Relaxed structures from a DFT study of the Al vacancy at the threading screw (c-type) dislocation in AlN (P63mc)

They can include metastable forms and reference structures, such as a clean host or a free molecule. Learned potentials proposed many of the starting structures, and made any amorphous part.

The defect in the dipole's cell (Al335N336, charge -3), relaxed in r2SCAN:
671
Lattice="17.0646 -18.8737 2.4891 20.2065 18.8737 -2.4891 0 0 9.9566" pbc="T T T"
N 26.647 11.677 -1.429
N 17.38 11.667 -1.312
N 15.844 14.322 -1.287
N 20.461 11.69 -1.201
N 23.555 11.691 -1.241
N 18.909 14.403 -1.088
Al 14.227 9.897 -0.999
N 22.009 14.4 -1.046
Al 26.671 9.866 -0.893
Al 15.798 7.224 -0.812
Al 25.11 7.177 -0.779
Al 17.351 9.882 -0.752
Al 15.792 12.545 -0.797
N 20.447 17.104 -0.792
Al 20.453 9.884 -0.654
Al 23.561 9.881 -0.703
Al 25.12 12.57 -0.682
Al 17.343 4.502 -0.555
Al 23.565 4.461 -0.57
Al 18.899 7.186 -0.647
Al 22.008 7.179 -0.638
Al 18.895 12.586 -0.612
Al 22.006 12.58 -0.573
Al 20.45 4.488 -0.481
Al 17.319 15.277 -0.496
Al 20.443 15.275 -0.384
N 4.918 4.51 -0.104
N 31.168 1.8 0.005
Al 1.8 0.881 0.088
Al 4.898 0.881 0.092
Al 35.954 0.878 0.123
N 7.98 4.62 0.105
Al 14.118 -0.926 0.202
Al 32.775 0.882 0.233
N 9.331 2.08 0.178
N 32.84 4.512 0.163
Al 7.94 0.929 0.254
Al 26.515 -0.995 0.365
N 9.599 7.215 0.418
Al 15.775 -3.584 0.494
Al 25.088 -3.601 0.529
Al 6.455 3.599 0.486
N 11.071 -4.507 0.598
Al 29.595 -1.462 0.613
N 11.154 4.509 0.599
N 29.702 4.528 0.596
N 11.159 9.905 0.571
N 29.749 -4.509 0.745
Al 11.058 1.502 0.678
Al 12.671 -3.535 0.824
Al 31.3 3.532 0.823
Al 7.981 6.359 0.819
N 12.706 7.209 0.777
N 28.181 7.197 0.841
Al 26.614 -6.318 0.928
Al 9.446 3.777 0.891
N 14.256 9.903 0.902
N 12.864 1.964 1.046
N 26.567 4.532 1.043
N 26.632 9.878 1.007
N 7.982 -4.492 1.052
Al 28.06 -3.708 1.053
N 31.44 -1.945 1.058
N 14.273 4.556 1.107
N 15.811 7.211 1.088
N 25.063 7.206 1.116
N 17.362 9.892 1.146
N 15.815 12.585 1.096
Al 11.135 -6.295 1.171
N 9.565 -1.745 1.221
N 28.122 1.898 1.205
Al 11.116 6.314 1.182
Al 29.784 6.283 1.233
N 20.447 9.896 1.246
N 23.537 9.901 1.198
N 25.094 12.594 1.221
Al 9.572 -9.007 1.299
Al 29.733 -6.284 1.312
N 4.905 -4.48 1.344
N 17.333 4.474 1.344
N 23.504 4.497 1.328
N 18.893 7.181 1.252
N 21.979 7.193 1.261
Al 12.67 9.012 1.34
N 18.908 12.605 1.287
N 22 12.602 1.327
N 20.424 4.475 1.42
Al 28.221 8.973 1.442
N 17.358 15.31 1.397
Al 8.019 -6.311 1.542
Al 9.568 -3.626 1.508
N 6.432 -1.779 1.529
Al 28.185 3.712 1.495
Al 14.214 11.707 1.506
N 20.454 15.301 1.514
Al 31.306 -3.643 1.635
N 15.757 1.747 1.584
N 21.942 1.772 1.645
N 24.974 1.817 1.563
Al 12.698 3.685 1.568
Al 14.231 6.349 1.588
Al 26.642 6.309 1.598
Al 15.782 9.012 1.636
N 3.351 -1.773 1.67
N 34.37 -1.747 1.651
N 18.859 1.767 1.662
Al 25.099 8.984 1.699
Al 26.654 11.645 1.655
Al 17.33 6.297 1.816
Al 23.539 6.294 1.829
Al 18.892 8.986 1.803
Al 21.996 8.988 1.825
Al 17.34 11.686 1.764
Al 23.553 11.682 1.837
Al 15.767 14.383 1.761
Al 6.47 -3.616 1.914
Al 29.464 0.922 1.907
Al 15.767 3.607 1.92
Al 25.071 3.625 1.907
Al 20.44 6.288 1.901
Al 20.443 11.687 1.875
N 17.294 -0.934 1.991
N 20.411 -0.93 1.972
N 23.507 -0.943 1.978
N 1.806 0.921 1.988
N 4.904 0.927 1.997
N 35.965 0.927 2.016
Al 18.878 14.387 1.991
Al 21.998 14.378 2.03
Al 3.355 -3.605 2.076
N 14.089 -0.978 2.123
N 7.944 0.938 2.118
Al 18.878 3.596 2.067
Al 21.988 3.591 2.059
Al 7.882 -0.889 2.225
N 26.548 -0.923 2.225
N 29.445 -0.784 2.25
Al 10.674 -0.725 2.201
Al 14.132 0.946 2.192
Al 26.524 0.917 2.152
N 32.782 0.967 2.153
N 18.874 -14.376 2.328
N 18.874 -3.617 2.26
N 21.993 -3.62 2.282
Al 32.661 -0.961 2.271
Al 4.889 -0.915 2.337
Al 17.311 0.906 2.335
Al 23.498 0.888 2.312
Al 20.424 17.07 2.277
N 15.753 -14.374 2.408
N 20.435 -6.299 2.444
N 15.754 -3.621 2.39
N 25.12 -3.639 2.419
Al 1.788 -0.913 2.377
Al 35.923 -0.914 2.372
Al 20.422 0.902 2.355
N 10.963 0.992 2.433
N 6.475 3.62 2.392
N 17.321 -11.688 2.508
N 20.431 -11.679 2.487
N 18.879 -8.991 2.521
N 17.323 -6.302 2.492
N 23.554 -6.303 2.549
N 23.528 -11.638 2.616
N 15.772 -9.002 2.626
N 21.987 -8.977 2.562
N 14.207 -11.676 2.673
N 14.213 -6.341 2.687
N 12.641 -3.684 2.73
Al 15.745 -1.771 2.729
Al 18.876 -1.784 2.663
Al 21.993 -1.781 2.684
Al 3.351 1.779 2.674
N 9.551 3.696 2.75
N 31.327 3.746 2.709
N 8.027 6.329 2.719
N 25.111 -8.976 2.756
N 26.674 -6.275 2.832
Al 6.433 1.785 2.778
Al 34.4 1.757 2.762
Al 17.316 -15.299 2.866
Al 20.422 -15.295 2.855
N 12.648 -8.991 2.871
Al 20.448 -4.474 2.918
N 28.208 -3.526 2.941
Al 25.079 -1.784 2.874
Al 14.205 -15.305 3.014
Al 18.879 -12.598 3.03
N 11.084 -11.672 2.961
Al 17.339 -4.48 2.968
Al 23.568 -4.466 3.022
Al 4.909 4.489 2.971
Al 15.775 -12.603 3.12
Al 21.976 -12.58 3.085
Al 17.34 -9.901 3.14
Al 20.436 -9.883 3.112
Al 18.894 -7.182 3.073
Al 21.994 -7.167 3.109
N 11.088 -6.305 3.073
Al 9.49 1.851 3.05
N 11.156 6.28 3.082
N 29.755 6.331 3.133
Al 23.527 -9.851 3.236
N 9.536 -8.99 3.198
Al 15.799 -7.207 3.19
N 29.781 -6.254 3.211
Al 14.25 -4.541 3.175
Al 7.977 4.529 3.235
Al 32.906 4.547 3.222
N 12.708 8.975 3.24
Al 12.671 -12.596 3.347
Al 14.235 -9.897 3.311
Al 25.095 -7.157 3.302
Al 26.637 -4.429 3.344
Al 12.731 -1.961 3.317
Al 28.189 -1.593 3.271
Al 31.449 1.996 3.263
N 28.093 3.86 3.349
N 28.195 8.996 3.342
N 7.96 -6.333 3.443
N 9.427 -3.729 3.379
N 14.276 11.663 3.404
Al 26.638 -9.858 3.496
Al 12.685 -7.207 3.469
N 31.348 -3.534 3.538
N 12.666 3.525 3.466
N 14.244 6.273 3.482
N 26.597 6.363 3.498
Al 9.567 7.207 3.488
N 15.809 8.972 3.535
Al 11.127 -9.902 3.6
Al 28.194 -7.154 3.621
N 29.702 1.507 3.585
N 25.077 9.006 3.599
Al 11.127 9.911 3.649
N 26.639 11.671 3.556
Al 11.106 -4.519 3.663
Al 11.072 4.503 3.697
Al 29.786 4.52 3.687
N 17.342 6.267 3.716
N 23.515 6.303 3.732
N 18.909 8.969 3.703
N 21.993 8.991 3.727
N 17.387 11.659 3.659
N 23.551 11.701 3.738
N 15.891 14.331 3.65
Al 9.57 -7.217 3.825
Al 29.723 -4.434 3.819
N 6.432 -3.58 3.824
N 10.964 -1.378 3.799
N 15.778 3.562 3.811
N 25.033 3.668 3.798
N 20.437 6.274 3.802
N 20.462 11.689 3.777
Al 12.661 7.2 3.866
Al 28.221 7.193 3.909
N 18.929 14.392 3.892
N 22.018 14.403 3.932
N 3.343 -3.575 3.976
N 26.563 1.105 3.992
Al 28.037 2.137 4.027
N 18.873 3.573 3.966
N 21.966 3.579 3.961
Al 14.228 9.887 3.983
N 7.904 -0.873 4.072
N 14.122 0.864 4.108
Al 26.664 9.869 4.09
Al 7.969 -4.602 4.168
Al 9.288 -2.061 4.205
N 4.881 -0.881 4.237
N 32.712 -0.873 4.195
N 17.298 0.875 4.228
N 23.479 0.875 4.194
Al 14.197 4.492 4.161
Al 26.605 4.599 4.18
Al 15.775 7.192 4.165
Al 25.083 7.218 4.203
Al 17.345 9.872 4.223
Al 15.81 12.547 4.163
N 20.481 17.105 4.18
N 1.791 -0.882 4.275
N 35.941 -0.877 4.263
N 20.405 0.88 4.254
Al 12.47 1.773 4.276
Al 18.885 7.182 4.329
Al 21.987 7.197 4.344
Al 20.445 9.886 4.325
Al 23.55 9.895 4.278
Al 25.119 12.577 4.298
Al 4.9 -4.508 4.422
Al 17.313 4.492 4.421
Al 23.521 4.521 4.43
Al 18.899 12.579 4.367
Al 22.006 12.585 4.405
Al 25.022 1.866 4.528
Al 20.431 4.491 4.497
Al 17.355 15.272 4.476
Al 31.08 -1.883 4.573
N 15.801 -1.827 4.625
N 18.88 -1.814 4.561
N 21.97 -1.809 4.58
N 3.387 1.807 4.575
Al 15.709 1.803 4.604
Al 20.458 15.276 4.591
N 25.011 -1.902 4.683
Al 6.431 -1.814 4.665
Al 34.317 -1.792 4.671
N 6.519 1.807 4.679
Al 18.862 1.804 4.734
Al 21.978 1.796 4.733
N 34.477 1.818 4.653
N 17.323 -15.264 4.766
N 20.433 -15.263 4.756
N 20.451 -4.501 4.817
Al 3.34 -1.811 4.753
N 14.208 -15.254 4.911
N 18.885 -12.58 4.931
N 17.338 -4.508 4.867
N 23.581 -4.529 4.919
N 9.697 1.856 4.908
N 4.942 4.499 4.874
N 15.772 -12.574 5.021
N 21.994 -12.568 4.987
N 17.338 -9.896 5.041
N 20.444 -9.885 5.014
N 18.894 -7.195 4.974
N 22.006 -7.193 5.01
N 23.557 -9.866 5.136
N 15.797 -7.226 5.089
N 14.272 -4.614 5.071
N 29.156 -1.738 5.105
Al 17.35 -0.885 5.063
Al 20.443 -0.886 5.054
Al 23.583 -0.907 5.084
Al 1.821 0.881 5.066
Al 4.935 0.878 5.081
Al 35.998 0.876 5.099
N 31.634 2.105 5.076
N 8.058 4.516 5.126
N 32.917 4.62 5.124
Al 17.309 -17.098 5.172
N 12.671 -12.519 5.239
N 14.222 -9.871 5.211
N 25.141 -7.179 5.199
N 26.765 -4.441 5.226
N 12.913 -2.075 5.152
Al 14.309 -0.928 5.23
Al 8.128 0.922 5.184
Al 18.907 -3.578 5.338
Al 22.029 -3.572 5.349
Al 32.953 0.907 5.257
Al 18.875 -14.398 5.406
N 26.674 -9.883 5.393
N 12.658 -7.202 5.371
N 9.611 7.196 5.386
Al 15.773 -14.401 5.488
N 11.102 -9.875 5.501
N 28.248 -7.192 5.517
Al 20.454 -6.271 5.522
Al 15.804 -3.598 5.455
Al 25.136 -3.518 5.534
Al 29.926 1.386 5.459
Al 6.479 3.581 5.48
N 11.159 9.882 5.548
Al 17.338 -11.699 5.586
Al 20.431 -11.686 5.565
Al 18.894 -8.984 5.598
Al 21.987 -8.968 5.643
Al 17.354 -6.286 5.566
Al 23.558 -6.267 5.634
N 11.094 -4.504 5.562
N 11.177 4.502 5.59
N 29.757 4.511 5.594
Al 14.245 -11.673 5.749
Al 23.521 -11.657 5.702
Al 15.806 -9.003 5.706
N 9.543 -7.199 5.726
N 29.877 -4.523 5.711
Al 11.186 -1.502 5.651
Al 25.098 -8.957 5.831
Al 14.278 -6.35 5.78
N 28.171 1.931 5.839
Al 9.579 3.53 5.81
Al 8.02 6.3 5.789
N 12.704 7.19 5.763
N 28.189 7.201 5.813
Al 12.687 -8.997 5.95
Al 26.676 -6.223 5.892
Al 12.806 -3.774 5.857
Al 28.326 -3.401 5.939
Al 31.438 3.723 5.896
N 14.264 9.875 5.881
Al 11.136 -11.676 6.05
N 9.377 -1.964 6.017
N 14.264 4.486 6.044
N 26.646 9.896 5.99
Al 11.136 -6.308 6.137
N 7.971 -4.554 6.072
Al 26.814 0.589 6.114
N 26.625 4.517 6.083
N 15.809 7.184 6.061
N 25.08 7.2 6.104
N 17.374 9.864 6.122
N 15.857 12.523 6.063
N 12.681 1.74 6.21
Al 11.113 6.291 6.171
Al 29.779 6.278 6.205
N 18.903 7.171 6.231
N 21.997 7.177 6.246
N 20.457 9.886 6.227
N 23.546 9.9 6.178
N 25.108 12.604 6.197
Al 9.578 -8.999 6.275
Al 29.75 -6.272 6.306
N 4.906 -4.472 6.323
N 17.34 4.473 6.324
N 23.554 4.452 6.33
Al 12.673 8.995 6.318
N 18.923 12.59 6.269
N 22.011 12.6 6.306
N 31.553 -1.878 6.444
N 25.155 1.683 6.423
N 20.443 4.466 6.398
Al 28.229 8.976 6.419
N 17.384 15.292 6.387
Al 8.015 -6.347 6.545
Al 9.548 -3.685 6.535
N 15.813 1.774 6.508
Al 12.678 3.623 6.501
Al 28.198 3.579 6.505
Al 14.228 6.303 6.542
Al 14.234 11.678 6.472
N 20.475 15.299 6.491
N 34.49 -1.773 6.57
N 6.482 -1.749 6.561
N 18.894 1.767 6.635
N 22.012 1.756 6.634
Al 26.662 6.3 6.588
Al 15.786 8.989 6.611
Al 26.678 11.675 6.632
Al 31.381 -3.701 6.666
N 3.374 -1.768 6.655
Al 25.112 8.986 6.679
Al 17.364 11.649 6.745
Al 17.336 6.292 6.795
Al 23.566 6.266 6.813
Al 18.903 8.972 6.783
Al 22.009 8.978 6.805
Al 23.567 11.683 6.815
Al 15.844 14.28 6.777
Al 6.477 -3.609 6.894
Al 29.999 -0.966 6.891
Al 25.148 3.503 6.866
Al 15.778 3.609 6.898
Al 20.452 6.279 6.881
Al 20.458 11.678 6.855
N 17.344 -0.933 6.969
N 20.448 -0.93 6.954
N 23.59 -0.944 6.99
N 1.837 0.924 6.967
N 4.951 0.929 6.976
N 36.018 0.93 7.003
Al 18.893 3.595 7.044
Al 22.012 3.578 7.041
Al 18.906 14.375 6.968
Al 22.016 14.376 7.009
N 17.344 -17.064 7.07
Al 3.364 -3.601 7.058
N 26.926 -1.068 7.124
N 14.301 -0.943 7.095
N 30.11 0.782 7.131
N 32.991 0.939 7.115
N 8.153 0.974 7.104
N 18.891 -3.616 7.239
Al 8.113 -0.949 7.17
Al 11.579 0.713 7.189
Al 14.369 0.884 7.209
N 18.888 -14.377 7.307
N 22.009 -3.62 7.25
Al 4.932 -0.912 7.32
Al 32.974 -0.895 7.259
Al 17.361 0.908 7.309
Al 20.467 0.901 7.331
Al 23.626 0.884 7.285
Al 20.464 17.066 7.264
N 15.775 -14.367 7.387
N 20.443 -6.3 7.423
N 15.779 -3.624 7.362
N 25.14 -3.635 7.43
N 11.276 -1.004 7.415
Al 1.815 -0.91 7.355
Al 35.985 -0.911 7.354
N 6.496 3.616 7.376
N 17.331 -11.685 7.487
N 20.442 -11.684 7.467
N 18.886 -8.992 7.499
N 21.995 -8.989 7.542
N 17.334 -6.303 7.468
N 23.559 -6.308 7.532
N 23.551 -11.674 7.598
N 14.231 -11.642 7.65
N 15.782 -8.991 7.606
Al 18.909 -1.783 7.644
Al 22.036 -1.782 7.644
Al 3.38 1.781 7.65
N 25.111 -8.998 7.728
N 14.23 -6.327 7.681
N 12.7 -3.7 7.717
Al 25.249 -1.738 7.701
Al 6.506 1.768 7.713
N 9.607 3.68 7.716
N 8.038 6.336 7.681
Al 17.331 -15.3 7.845
Al 20.438 -15.297 7.833
N 26.673 -6.335 7.78
N 28.268 -3.706 7.81
Al 15.821 -1.788 7.751
Al 34.458 1.779 7.78
N 31.317 3.617 7.768
N 12.653 -8.98 7.851
Al 17.354 -4.484 7.942
Al 20.461 -4.473 7.892
Al 14.225 -15.298 7.977
Al 18.886 -12.599 8.009
N 11.096 -11.657 7.953
N 11.093 -6.28 8.039
Al 23.572 -4.464 7.985
Al 12.761 -1.856 8.022
Al 31.317 1.713 8.035
Al 4.919 4.481 7.952
Al 15.784 -12.596 8.097
Al 21.986 -12.592 8.066
Al 17.345 -9.898 8.121
Al 20.44 -9.888 8.091
Al 18.9 -7.183 8.051
Al 21.997 -7.174 8.087
N 11.159 6.301 8.073
N 29.73 6.252 8.106
Al 23.535 -9.877 8.211
N 9.541 -8.972 8.178
Al 15.81 -7.201 8.178
N 29.787 -6.315 8.207
Al 14.28 -4.525 8.202
Al 26.658 -4.512 8.247
Al 8.004 4.541 8.164
Al 32.89 4.477 8.234
N 12.71 8.983 8.218
Al 12.707 -12.54 8.34
Al 14.245 -9.877 8.295
Al 25.093 -7.184 8.268
Al 9.52 1.959 8.301
N 28.197 8.969 8.32
Al 12.689 -7.196 8.443
N 8.001 -6.274 8.441
N 9.581 -3.528 8.433
Al 28.095 -1.932 8.352
N 28.147 3.464 8.419
N 12.816 3.724 8.37
N 14.285 6.328 8.443
N 14.265 11.673 8.374
Al 26.638 -9.879 8.47
N 31.438 -3.788 8.522
N 26.634 6.268 8.482
Al 9.567 7.207 8.471
N 15.818 8.993 8.512
Al 11.127 -9.889 8.584
Al 28.187 -7.184 8.601
N 25.093 8.979 8.576
Al 11.123 9.896 8.629
Al 11.178 -4.503 8.661
N 29.86 -1.375 8.709
Al 29.769 4.426 8.672
Al 11.143 4.519 8.657
N 17.356 6.277 8.698
N 23.544 6.26 8.71
N 18.914 8.971 8.684
N 22.003 8.978 8.704
Al 9.587 -7.198 8.817
Al 29.738 -4.499 8.793
N 6.464 -3.565 8.785
N 11.279 1.366 8.785
N 25.074 3.499 8.768
N 15.809 3.575 8.807
N 20.449 6.269 8.78
Al 12.678 7.213 8.833
N 18.894 3.571 8.943
N 21.981 3.563 8.937
Al 28.225 7.16 8.899
N 3.365 -3.575 8.957
Al 8.051 -4.493 9.126
N 8.124 -0.87 9.084
N 32.969 -0.853 9.116
N 14.334 0.866 9.055
Al 26.636 4.465 9.12
Al 31.518 -2.013 9.17
Al 9.793 -1.77 9.238
N 4.94 -0.879 9.213
N 23.505 0.848 9.189
N 17.352 0.874 9.208
N 20.426 0.87 9.227
Al 12.956 2.056 9.191
Al 14.276 4.597 9.159
N 1.822 -0.882 9.255
N 35.996 -0.882 9.257
Al 27.991 1.745 9.287
Al 4.932 -4.497 9.398
N 26.565 0.659 9.401
N 18.855 -1.816 9.544
N 21.958 -1.833 9.54
N 3.358 1.81 9.549
N 25.039 -1.888 9.629
Al 6.539 -1.806 9.581
Al 25.096 1.711 9.623
N 6.442 1.824 9.609
Al 15.812 1.808 9.644
N 17.334 -15.259 9.746
N 20.445 -15.262 9.733
Al 3.38 -1.809 9.725
N 15.723 -1.812 9.652
Al 34.416 -1.803 9.707
Al 18.896 1.802 9.718
Al 21.995 1.788 9.703
N 34.385 1.813 9.683
N 17.309 -4.502 9.845
N 20.429 -4.504 9.794
N 14.221 -15.253 9.883
N 18.884 -12.576 9.91
N 23.538 -4.528 9.885
N 12.545 -1.862 9.88
N 15.77 -12.57 9.998
N 21.995 -12.576 9.967
N 17.327 -9.888 10.021
N 20.437 -9.886 9.992
N 18.878 -7.193 9.953
N 21.989 -7.196 9.986
Al 20.432 -0.894 10.028
Al 23.528 -0.922 10.036
N 23.543 -9.88 10.109
N 15.768 -7.201 10.075
N 14.191 -4.519 10.093
Al 17.314 -0.884 10.052
Al 17.34 -17.092 10.155
N 12.658 -12.567 10.238
N 14.21 -9.88 10.194
N 25.098 -7.228 10.171
N 26.632 -4.623 10.153
N 27.907 -2.124 10.161
N 12.64 -7.201 10.342
Al 18.885 -3.58 10.316
Al 21.995 -3.582 10.337
Al 18.882 -14.395 10.384
N 26.666 -9.89 10.372
Al 15.776 -14.395 10.461
Al 20.431 -11.687 10.543
N 11.091 -9.897 10.482
N 28.222 -7.216 10.504
Al 17.338 -6.28 10.549
Al 20.439 -6.273 10.501
Al 17.333 -11.695 10.564
Al 18.886 -8.983 10.577
Al 21.981 -8.971 10.619
Al 23.538 -6.277 10.606
Al 14.232 -11.69 10.733
Al 23.522 -11.665 10.672
Al 15.788 -8.993 10.686
N 9.544 -7.2 10.714
Al 25.079 -8.984 10.81
Al 14.233 -6.301 10.752
Al 12.675 -8.999 10.928
Al 11.113 -11.713 11.02
N 17.313 -17.064 12.055
